Relaxed structures: I-42d CuInSe2(101) on I4/mmm Sr4P2O(110)

3 cells of CuInSe2(101) on 2 of Sr4P2O(110), with [11-1] along [1-10]; the film is strained by +0.6% and −4.5% in the plane and +1.9% along its normal. The learned potential PET-MAD placed the film on the substrate, for up to three pairs of terminations. DFT then relaxed up to 6 Å on each side of the interface, with the rest of the substrate held and the rest of the film rigid, and the same atoms of each slab alone.

The interface (30 Cu, 30 In, 14 O, 28 P, 60 Se and 56 Sr atoms), relaxed in r2SCAN+rVV10:
218
Lattice="6.7825 0 0 0 15.9474 0 0 0 64" pbc="T T F"
Sr 1.264 7.965 7.082
Sr 4.655 15.939 7.082
O 3.233 7.956 8.376
O 6.625 15.93 8.376
P 3.565 2.25 8.685
Sr 0.074 2.724 8.71
Sr 3.473 5.25 8.712
P 0.169 5.714 8.693
P 0.173 10.224 8.685
Sr 3.466 10.697 8.71
Sr 0.082 13.224 8.712
P 3.56 13.688 8.693
Sr 1.862 -0.001 9.864
Sr 5.254 7.973 9.864
Sr 1.859 7.972 10.339
Sr 5.25 15.945 10.339
O 3.376 -0.001 11.827
O 6.767 7.972 11.827
P 0.07 2.173 11.881
Sr 3.347 2.754 11.882
Sr 6.74 5.218 11.882
P 3.462 5.798 11.885
P 3.461 10.146 11.881
Sr 6.739 10.728 11.882
Sr 3.349 13.191 11.882
P 0.071 13.771 11.885
Sr 1.696 0 13.525
Sr 5.087 0 13.525
Sr 1.696 7.974 13.525
Sr 5.087 7.974 13.525
O 0 0 15.221
P 3.391 2.155 15.221
Sr 0 2.791 15.221
Sr 3.391 5.183 15.221
P 0 5.819 15.221
O 3.391 7.974 15.221
P 0 10.129 15.221
Sr 3.391 10.765 15.221
Sr 0 13.156 15.221
P 3.391 13.793 15.221
Sr 1.696 0 16.916
Sr 5.087 0 16.916
Sr 1.696 7.974 16.916
Sr 5.087 7.974 16.916
O 3.391 0 18.612
P 0 2.155 18.612
Sr 3.391 2.791 18.612
Sr 0 5.183 18.612
P 3.391 5.819 18.612
O 0 7.974 18.612
P 3.391 10.129 18.612
Sr 0 10.765 18.612
Sr 3.391 13.156 18.612
P 0 13.793 18.612
Sr 1.696 0 20.308
Sr 5.087 0 20.308
Sr 1.696 7.974 20.308
Sr 5.087 7.974 20.308
O 0 0 22.003
P 3.391 2.155 22.003
Sr 0 2.791 22.003
Sr 3.391 5.183 22.003
P 0 5.819 22.003
O 3.391 7.974 22.003
P 0 10.129 22.003
Sr 3.391 10.765 22.003
Sr 0 13.156 22.003
P 3.391 13.793 22.003
Sr 1.696 0 23.699
Sr 5.087 0 23.699
Sr 1.696 7.974 23.699
Sr 5.087 7.974 23.699
P 6.734 2.194 25.157
Sr 3.548 2.791 25.266
P 3.394 5.85 25.345
P 3.357 10.138 25.319
Sr 6.669 10.721 25.317
P 0.01 13.817 25.27
O 3.444 0.128 25.361
O 6.722 8.067 25.427
Sr 3.353 13.222 25.371
Sr 0.033 5.179 25.46
Sr 1.665 0.372 26.949
Sr 1.704 8.009 27.07
Sr 5.05 0.085 27.27
Sr 5.133 7.886 27.431
P 6.683 10.301 28.405
Sr 0.107 13.44 28.395
P 3.328 13.742 28.365
Sr 3.259 5.133 28.48
P 0.184 5.673 28.529
P 3.402 2.225 28.612
Sr 3.345 10.709 28.652
O 0.244 15.896 28.687
O 3.187 8.055 28.881
Sr 6.529 2.683 29.37
Sr 2.348 15.828 30.307
Sr 1.673 7.612 30.726
In 6.455 10.884 30.807
Se 4.301 5.352 31.412
Se 2.243 10.579 31.523
Se 6.206 15.898 31.465
In 5.48 13.351 31.988
Se 0.51 3.595 32.625
Se 5.948 9.017 32.739
In 3.035 3.777 32.934
Se 3.143 14.217 32.87
In 4.458 7.058 33.455
In 6.423 1.304 33.59
In 2.074 11.99 33.64
Se 1.982 7.262 34.046
Se 4.054 1.948 34.426
Se 6.468 12.582 34.374
Cu 1.076 5.113 34.525
Cu 5.555 10.376 34.66
Cu 3.142 15.683 34.713
Se 5.588 5.585 35.369
Se 0.924 0.155 35.505
Se 3.316 10.718 35.523
Cu 2.071 8.668 35.967
Cu 4.352 3.666 36.107
Cu 6.525 14.139 36.136
Se 2.041 4.134 36.585
Se 6.65 9.401 36.612
Se 4.292 14.758 36.613
In 0.918 1.915 37.389
In 5.44 7.23 37.389
In 3.179 12.546 37.389
Se 5.312 2.615 38.077
Se 3.051 7.93 38.077
Se 0.79 13.246 38.077
In 4.309 0.302 38.73
In 2.048 5.618 38.73
In 6.57 10.934 38.73
Se 1.918 0.841 39.543
Se 6.439 6.157 39.543
Se 4.179 11.473 39.543
Cu 5.447 4.024 40.018
Cu 3.186 9.34 40.018
Cu 0.925 14.656 40.018
Se 3.207 4.426 40.728
Se 0.946 9.742 40.728
Se 5.467 15.058 40.728
Cu 2.058 2.415 41.35
Cu 6.579 7.731 41.35
Cu 4.319 13.047 41.35
Se 6.603 3.046 41.881
Se 4.342 8.362 41.881
Se 2.081 13.678 41.881
In 5.453 0.857 42.667
In 3.192 6.173 42.667
In 0.931 11.489 42.667
Se 3.063 1.557 43.356
Se 0.803 6.873 43.356
Se 5.324 12.189 43.356
In 6.583 4.561 44.008
In 4.322 9.876 44.008
In 2.061 15.192 44.008
Se 4.191 5.1 44.822
Se 1.931 10.416 44.822
Se 6.452 15.732 44.822
Cu 3.199 2.967 45.297
Cu 0.938 8.283 45.297
Cu 5.46 13.599 45.297
Se 0.958 3.369 46.007
Se 5.48 8.685 46.007
Se 3.219 14 46.007
Cu 6.592 1.358 46.629
Cu 4.331 6.674 46.629
Cu 2.07 11.99 46.629
Se 4.355 1.989 47.16
Se 2.094 7.305 47.16
Se 6.616 12.621 47.16
In 0.944 5.116 47.946
In 5.466 10.432 47.946
In 3.205 15.748 47.946
Se 0.816 0.5 48.635
Se 5.337 5.816 48.635
Se 3.076 11.132 48.635
In 4.335 3.503 49.287
In 2.074 8.819 49.287
In 6.596 14.135 49.287
Se 1.943 4.043 50.1
Se 6.465 9.359 50.1
Se 4.204 14.675 50.1
Cu 0.951 1.91 50.576
Cu 5.473 7.226 50.576
Cu 3.212 12.542 50.576
Se 5.493 2.312 51.286
Se 3.232 7.628 51.286
Se 0.971 12.943 51.286
Cu 4.344 0.301 51.908
Cu 2.083 5.617 51.908
Cu 6.605 10.932 51.908
Se 2.097 0.932 52.446
Se 6.618 6.248 52.446
Se 4.357 11.564 52.446
In 5.483 4.062 53.218
In 3.223 9.378 53.218
In 0.962 14.694 53.218
Se 3.038 4.639 53.867
Se 0.777 9.955 53.867
Se 5.299 15.271 53.867
In 2.086 2.317 54.69
In 6.608 7.633 54.69
In 4.347 12.949 54.69
Se 6.356 2.781 55.309
Se 4.096 8.097 55.309
Se 1.835 13.412 55.309
Cu 4.738 0.857 55.527
Cu 2.477 6.173 55.527
Cu 0.216 11.489 55.527
Cu 0.199 4.811 56.13
Cu 4.721 10.126 56.13
Cu 2.46 15.442 56.13
Se 3.036 1.515 56.942
Se 0.775 6.831 56.942
Se 5.296 12.147 56.942

The strained slab of I-42d CuInSe2(101) alone (30 Cu, 30 In and 60 Se atoms), relaxed in r2SCAN+rVV10:
120
Lattice="6.7825 0 0 0 15.9474 0 0 0 40.32" pbc="T T F"
Se 4.505 5.178 7.398
Se 2.244 10.494 7.398
Se 6.766 15.81 7.398
Se 0.773 3.775 8.573
Se 5.294 9.091 8.573
Se 3.034 14.407 8.573
In 3.273 3.519 8.796
In 1.012 8.835 8.796
In 5.534 14.151 8.796
In 6.738 1.478 9.375
In 4.477 6.793 9.375
In 2.216 12.109 9.375
Se 4.314 1.792 10.346
Se 2.053 7.108 10.346
Se 6.575 12.424 10.346
Cu 0.974 4.93 10.646
Cu 5.496 10.245 10.646
Cu 3.235 15.561 10.646
Se 1.009 0.204 11.42
Se 5.531 5.52 11.42
Se 3.27 10.836 11.42
Cu 4.34 3.523 12.011
Cu 2.079 8.839 12.011
Cu 6.601 14.155 12.011
Se 2.086 4.082 12.6
Se 6.608 9.398 12.6
Se 4.347 14.713 12.6
In 0.895 1.91 13.368
In 5.417 7.225 13.368
In 3.156 12.541 13.368
Se 5.289 2.609 14.057
Se 3.028 7.925 14.057
Se 0.767 13.241 14.057
In 4.286 0.297 14.709
In 2.026 5.613 14.709
In 6.547 10.928 14.709
Se 1.895 0.836 15.522
Se 6.417 6.152 15.522
Se 4.156 11.468 15.522
Cu 5.424 4.019 15.998
Cu 3.163 9.335 15.998
Cu 0.902 14.651 15.998
Se 3.184 4.421 16.708
Se 0.923 9.737 16.708
Se 5.444 15.053 16.708
Cu 2.035 2.41 17.33
Cu 6.556 7.726 17.33
Cu 4.296 13.042 17.33
Se 6.58 3.041 17.86
Se 4.319 8.357 17.86
Se 2.058 13.673 17.86
In 5.43 0.852 18.647
In 3.169 6.168 18.647
In 0.908 11.484 18.647
Se 3.041 1.552 19.335
Se 0.78 6.868 19.335
Se 5.301 12.184 19.335
In 6.56 4.556 19.988
In 4.299 9.871 19.988
In 2.038 15.187 19.988
Se 4.169 5.095 20.801
Se 1.908 10.411 20.801
Se 6.429 15.727 20.801
Cu 3.176 2.962 21.277
Cu 0.915 8.278 21.277
Cu 5.437 13.594 21.277
Se 0.936 3.364 21.986
Se 5.457 8.68 21.986
Se 3.196 13.995 21.986
Cu 6.569 1.353 22.609
Cu 4.308 6.669 22.609
Cu 2.047 11.984 22.609
Se 4.332 1.984 23.139
Se 2.071 7.3 23.139
Se 6.593 12.616 23.139
In 0.921 5.111 23.926
In 5.443 10.427 23.926
In 3.182 15.743 23.926
Se 0.793 0.495 24.614
Se 5.314 5.811 24.614
Se 3.053 11.127 24.614
In 4.312 3.498 25.267
In 2.051 8.814 25.267
In 6.573 14.13 25.267
Se 1.921 4.038 26.08
Se 6.442 9.354 26.08
Se 4.181 14.67 26.08
Cu 0.928 1.905 26.556
Cu 5.45 7.221 26.556
Cu 3.189 12.537 26.556
Se 5.47 2.307 27.265
Se 3.209 7.622 27.265
Se 0.948 12.938 27.265
Cu 4.321 0.296 27.887
Cu 2.06 5.612 27.887
Cu 6.582 10.927 27.887
Se 2.074 0.927 28.425
Se 6.596 6.243 28.425
Se 4.335 11.559 28.425
In 5.46 4.057 29.198
In 3.2 9.373 29.198
In 0.939 14.689 29.198
Se 3.015 4.634 29.846
Se 0.754 9.95 29.846
Se 5.276 15.266 29.846
In 2.063 2.312 30.669
In 6.585 7.628 30.669
In 4.324 12.944 30.669
Se 6.333 2.776 31.288
Se 4.073 8.091 31.288
Se 1.812 13.407 31.288
Cu 4.715 0.852 31.506
Cu 2.454 6.168 31.506
Cu 0.193 11.484 31.506
Cu 0.176 4.806 32.11
Cu 4.698 10.121 32.11
Cu 2.437 15.437 32.11
Se 3.013 1.51 32.922
Se 0.752 6.826 32.922
Se 5.274 12.142 32.922

The interface (30 Cu, 30 In, 14 O, 28 P, 60 Se and 56 Sr atoms), relaxed in r2SCAN+rVV10:
218
Lattice="6.7825 0 0 0 15.9474 0 0 0 64" pbc="T T F"
Sr 1.264 7.965 7.234
Sr 4.655 15.939 7.234
O 3.233 7.956 8.528
O 6.625 15.93 8.528
P 3.565 2.25 8.837
P 0.169 5.714 8.845
P 0.173 10.224 8.837
P 3.56 13.688 8.845
Sr 0.074 2.724 8.862
Sr 3.473 5.25 8.864
Sr 3.466 10.697 8.862
Sr 0.082 13.224 8.864
Sr 1.862 -0.001 10.017
Sr 5.254 7.973 10.017
Sr 1.859 7.972 10.491
Sr 5.25 15.945 10.491
O 3.376 -0.001 11.979
P 0.07 2.173 12.033
Sr 3.347 2.754 12.034
Sr 6.74 5.218 12.034
P 3.462 5.798 12.037
O 6.767 7.972 11.979
P 3.461 10.146 12.033
Sr 6.739 10.728 12.034
Sr 3.349 13.191 12.034
P 0.071 13.771 12.037
Sr 1.696 0 13.677
Sr 5.087 0 13.677
Sr 1.696 7.974 13.677
Sr 5.087 7.974 13.677
O 0 0 15.373
P 3.391 2.155 15.373
Sr 0 2.791 15.373
Sr 3.391 5.183 15.373
P 0 5.819 15.373
O 3.391 7.974 15.373
P 0 10.129 15.373
Sr 3.391 10.765 15.373
Sr 0 13.156 15.373
P 3.391 13.793 15.373
Sr 1.696 0 17.069
Sr 5.087 0 17.069
Sr 1.696 7.974 17.069
Sr 5.087 7.974 17.069
O 3.391 0 18.764
P 0 2.155 18.764
Sr 3.391 2.791 18.764
Sr 0 5.183 18.764
P 3.391 5.819 18.764
O 0 7.974 18.764
P 3.391 10.129 18.764
Sr 0 10.765 18.764
Sr 3.391 13.156 18.764
P 0 13.793 18.764
Sr 1.696 0 20.46
Sr 5.087 0 20.46
Sr 1.696 7.974 20.46
Sr 5.087 7.974 20.46
O 0 0 22.156
P 3.391 2.155 22.156
Sr 0 2.791 22.156
Sr 3.391 5.183 22.156
P 0 5.819 22.156
O 3.391 7.974 22.156
P 0 10.129 22.156
Sr 3.391 10.765 22.156
Sr 0 13.156 22.156
P 3.391 13.793 22.156
Sr 1.696 0 23.851
Sr 5.087 0 23.851
Sr 1.696 7.974 23.851
Sr 5.087 7.974 23.851
P 0.093 2.171 25.427
Sr 6.72 5.208 25.444
Sr 3.343 13.193 25.422
Sr 3.324 2.828 25.458
P 3.53 5.82 25.465
P 3.429 10.142 25.5
Sr 6.725 10.728 25.523
P 0.025 13.76 25.536
O 3.357 15.758 25.522
O 0.003 7.962 25.594
Sr 5.204 0.07 27.015
Sr 1.942 7.885 27.038
Sr 1.873 15.853 27.473
Sr 5.34 7.958 27.599
P 3.58 2.259 28.504
Sr 0.307 2.639 28.545
P 0.459 5.669 28.648
Sr 3.35 10.726 28.645
O 6.632 0.011 28.824
Sr 3.589 5.175 28.802
P 0.131 10.24 28.813
Sr 6.699 13.333 28.838
P 3.565 13.745 28.831
O 3.348 8.045 28.907
Sr 4.869 0.402 30.442
Sr 1.642 7.981 30.467
Cu 5.827 10.098 30.732
Cu 2.552 14.381 30.661
Cu 0.408 4.994 30.762
Se 1.046 0.044 31.543
Se 5.021 5.4 31.673
Se 3.559 10.346 31.685
Se 1.734 3.878 32.614
Cu 6.681 14.342 32.722
Cu 4.075 3.615 32.841
Se 4.311 14.362 32.818
Se 6.704 9.123 32.9
Cu 2.271 9.097 33.224
In 3.232 12.091 33.514
In 0.948 1.555 33.615
In 5.519 6.881 33.674
Se 5.247 2.208 34.272
Se 0.876 12.897 34.302
Se 3.16 7.457 34.567
In 1.993 5.154 34.917
In 6.558 10.651 35.027
In 4.23 15.85 34.985
Se 1.856 0.497 35.822
Se 6.437 5.75 35.83
Se 4.152 11.148 35.789
Cu 5.376 3.629 36.235
Cu 3.134 9.064 36.316
Cu 0.87 14.295 36.259
Se 3.134 4.045 36.986
Se 0.873 9.361 36.986
Se 5.395 14.677 36.986
Cu 1.985 2.034 37.608
Cu 6.507 7.35 37.608
Cu 4.246 12.666 37.608
Se 6.53 2.665 38.138
Se 4.269 7.981 38.138
Se 2.008 13.297 38.138
In 5.38 0.476 38.925
In 3.119 5.792 38.925
In 0.858 11.108 38.925
Se 2.991 1.176 39.614
Se 0.73 6.492 39.614
Se 5.252 11.808 39.614
In 6.51 4.18 40.266
In 4.249 9.495 40.266
In 1.988 14.811 40.266
Se 4.119 4.719 41.079
Se 1.858 10.035 41.079
Se 6.38 15.351 41.079
Cu 3.126 2.586 41.555
Cu 0.865 7.902 41.555
Cu 5.387 13.218 41.555
Se 0.886 2.988 42.264
Se 5.407 8.304 42.264
Se 3.147 13.619 42.264
Cu 6.519 0.977 42.887
Cu 4.258 6.293 42.887
Cu 1.998 11.609 42.887
Se 4.282 1.608 43.417
Se 2.021 6.924 43.417
Se 6.543 12.24 43.417
In 0.871 4.735 44.204
In 5.393 10.051 44.204
In 3.132 15.367 44.204
Se 0.743 0.119 44.892
Se 5.264 5.435 44.892
Se 3.004 10.751 44.892
In 4.262 3.122 45.545
In 2.001 8.438 45.545
In 6.523 13.754 45.545
Se 1.871 3.662 46.358
Se 6.392 8.978 46.358
Se 4.132 14.294 46.358
Cu 0.878 1.529 46.834
Cu 5.4 6.845 46.834
Cu 3.139 12.161 46.834
Se 5.42 1.931 47.543
Se 3.159 7.247 47.543
Se 0.898 12.562 47.543
Cu 2.01 5.236 48.166
Cu 6.532 10.551 48.166
Cu 4.271 15.867 48.166
Se 2.034 0.551 48.696
Se 6.556 5.867 48.696
Se 4.295 11.183 48.696
In 5.406 3.678 49.483
In 3.145 8.994 49.483
In 0.884 14.31 49.483
Se 3.016 4.378 50.171
Se 0.756 9.694 50.171
Se 5.277 15.009 50.171
In 2.014 2.065 50.824
In 6.536 7.381 50.824
In 4.275 12.697 50.824
Se 6.388 2.562 51.621
Se 4.127 7.878 51.621
Se 1.867 13.194 51.621
Cu 5.331 0.467 52.143
Cu 3.07 5.783 52.143
Cu 0.81 11.099 52.143
Se 3.075 0.833 52.835
Se 0.814 6.149 52.835
Se 5.336 11.465 52.835
Cu 6.593 4.041 53.506
Cu 4.332 9.356 53.506
Cu 2.071 14.672 53.506
Se 4.265 4.612 53.865
Se 2.005 9.928 53.865
Se 6.526 15.244 53.865
In 2.937 2.548 54.831
In 0.676 7.864 54.831
In 5.198 13.18 54.831
In 6.093 1.216 55.474
In 3.832 6.532 55.474
In 1.571 11.848 55.474
Se 0.648 3.361 55.631
Se 5.169 8.677 55.631
Se 2.909 13.993 55.631
Se 3.997 1.34 56.82
Se 1.736 6.656 56.82
Se 6.258 11.972 56.82

The strained slab of I-42d CuInSe2(101) alone (30 Cu, 30 In and 60 Se atoms), relaxed in r2SCAN+rVV10:
120
Lattice="6.7825 0 0 0 15.9474 0 0 0 40.32" pbc="T T F"
Se 0.695 0.159 7.404
Se 5.217 5.475 7.404
Se 2.956 10.791 7.404
Cu 0.314 4.537 8.167
Cu 4.835 9.853 8.167
Cu 2.574 15.168 8.167
Cu 4.685 3.7 8.799
Cu 2.423 9.015 8.799
Cu 0.162 14.331 8.799
Se 2.213 3.648 9.014
Se 6.734 8.964 9.015
Se 4.474 14.28 9.015
In 0.938 1.426 9.637
In 5.459 6.742 9.637
In 3.198 12.057 9.637
Se 5.368 2.218 10.467
Se 3.107 7.534 10.467
Se 0.846 12.85 10.467
In 1.994 5.237 11.088
In 6.515 10.553 11.088
In 4.254 15.869 11.088
Se 1.866 0.454 11.893
Se 6.388 5.77 11.893
Se 4.127 11.086 11.893
Cu 5.392 3.653 12.387
Cu 3.131 8.968 12.387
Cu 0.87 14.284 12.387
Se 3.134 4.021 13.08
Se 0.873 9.337 13.08
Se 5.395 14.653 13.08
Cu 1.985 2.01 13.703
Cu 6.507 7.326 13.703
Cu 4.246 12.642 13.703
Se 6.53 2.641 14.233
Se 4.269 7.957 14.233
Se 2.009 13.273 14.233
In 5.38 0.453 15.02
In 3.119 5.768 15.02
In 0.859 11.084 15.02
Se 2.991 1.153 15.708
Se 0.73 6.468 15.708
Se 5.252 11.784 15.708
In 6.51 4.156 16.361
In 4.25 9.472 16.361
In 1.989 14.787 16.361
Se 4.119 4.695 17.174
Se 1.858 10.011 17.174
Se 6.38 15.327 17.174
Cu 3.126 2.562 17.649
Cu 0.866 7.878 17.649
Cu 5.387 13.194 17.649
Se 0.886 2.964 18.359
Se 5.407 8.28 18.359
Se 3.147 13.596 18.359
Cu 6.52 0.953 18.981
Cu 4.259 6.269 18.981
Cu 1.998 11.585 18.981
Se 4.282 1.584 19.512
Se 2.021 6.9 19.512
Se 6.543 12.216 19.512
In 0.871 4.711 20.299
In 5.393 10.027 20.299
In 3.132 15.343 20.299
Se 0.743 0.095 20.987
Se 5.265 5.411 20.987
Se 3.004 10.727 20.987
In 4.262 3.099 21.64
In 2.001 8.414 21.64
In 6.523 13.73 21.64
Se 1.871 3.638 22.453
Se 6.393 8.954 22.453
Se 4.132 14.27 22.453
Cu 0.878 1.505 22.928
Cu 5.4 6.821 22.928
Cu 3.139 12.137 22.928
Se 5.42 1.907 23.638
Se 3.159 7.223 23.638
Se 0.899 12.538 23.638
Cu 2.011 5.212 24.26
Cu 6.532 10.528 24.26
Cu 4.271 15.843 24.26
Se 2.034 0.527 24.791
Se 6.556 5.843 24.791
Se 4.295 11.159 24.791
In 5.406 3.654 25.577
In 3.145 8.97 25.577
In 0.884 14.286 25.577
Se 3.017 4.354 26.266
Se 0.756 9.67 26.266
Se 5.277 14.986 26.266
In 2.014 2.041 26.918
In 6.536 7.357 26.918
In 4.275 12.673 26.918
Se 6.388 2.538 27.716
Se 4.128 7.854 27.716
Se 1.867 13.17 27.716
Cu 5.331 0.443 28.238
Cu 3.071 5.759 28.238
Cu 0.81 11.075 28.238
Se 3.075 0.809 28.93
Se 0.814 6.125 28.93
Se 5.336 11.441 28.93
Cu 6.593 4.017 29.6
Cu 4.332 9.333 29.6
Cu 2.071 14.648 29.6
Se 4.266 4.588 29.959
Se 2.005 9.904 29.959
Se 6.526 15.22 29.959
In 2.937 2.525 30.926
In 0.676 7.84 30.926
In 5.198 13.156 30.926
In 6.093 1.192 31.569
In 3.832 6.508 31.569
In 1.571 11.824 31.569
Se 0.648 3.337 31.725
Se 5.17 8.653 31.725
Se 2.909 13.969 31.725
Se 3.997 1.316 32.915
Se 1.736 6.632 32.915
Se 6.258 11.948 32.915
